Trigonal Nb3TiSi2Sn2 from first principles

This crystal was derived from Nb3TiC2Sn2 (P3m1; itself a constructed crystal) by replacing C by Si, then rearranging the Ti and Nb atoms into a pattern of space group P-3m1.

The geometry is from r2SCAN (our DFT code, 500 eV cutoff) under symmetry constraints. Single-point runs followed with the hybrid HSE06 (our DFT code). Values from PBEsol (our DFT code) follow a separate relaxation.

Computing times, on virtual CPUs of a shared Intel Xeon server
Method | k-points | One run
r2SCAN (our DFT code) | 9×9×1 | 80 s on 1 CPU
r2SCAN (GPAW) | 9×9×1 | not given
PBEsol (our DFT code) | 9×9×1 | 51 s on 1 CPU
OFR2 (VASP) | 9×9×1 | not given
SCAN (VASP) | 9×9×1 | not given
HSE06 (our DFT code) | 9×9×1 | 2 min on 6 CPUs
M06-SX (VASP) | 8×8×1 | not given
One run is the wall time to compute the 16-atom cell from scratch, at fixed geometry with those k-points, plus any analysis of its bands, orbitals and charges, which differs between methods. M06-SX (VASP) takes its exact exchange from every second k-point along each axis.

HSE06 tends to make a metal's bands too wide and its moments too large, so a GGA is often nearer to measurement. The density of states is a broadened average over interpolated bands, and can be 20% or more from the value at the Fermi level itself. The k-mesh alone can make changes of about 3% in the density of states, so its trend here is hardly resolved.

Property | r2SCAN | HSE06 | PBEsol
Formation energy (eV/atom) | −0.284 | n/a | −0.309
Volume per atom (Å³) | 19.05 | n/a | 18.57
Bulk modulus (GPa) | n/a | n/a | 132
Density of states within 0.4 eV of E_F (states/eV per atom) | 0.51 | 0.43 | 0.53
Shear modulus (GPa) | n/a | n/a | 57

It has no band gap in r2SCAN, and the states at the Fermi level are mainly Nb d and Ti d. It has none in HSE06 or M06-SX either.

At 0 K, PBEsol finds no imaginary vibration at the zone centre. In r2SCAN another ordering, of space group P-3m1, lies 2 meV/atom lower.

The crystal is trigonal (P-3m1). Its primitive cell in fractional coordinates:
a, b, c = 3.627, 3.627, 26.758 Å; α, β, γ = 90°, 90°, 120°
Si 0.6667 0.3333 0.2089
Si 0.6667 0.3333 0.7089
Si 0.6667 0.3333 0.4575
Si 0.6667 0.3333 0.9603
Ti 0 0 0.0102
Ti 0.3333 0.6667 0.4076
Nb 0 0 0.51
Nb 0 0 0.1576
Nb 0 0 0.6578
Nb 0.3333 0.6667 0.2602
Nb 0.3333 0.6667 0.76
Nb 0.3333 0.6667 0.9078
Sn 0 0 0.3344
Sn 0 0 0.8337
Sn 0.3333 0.6667 0.0834
Sn 0.3333 0.6667 0.5841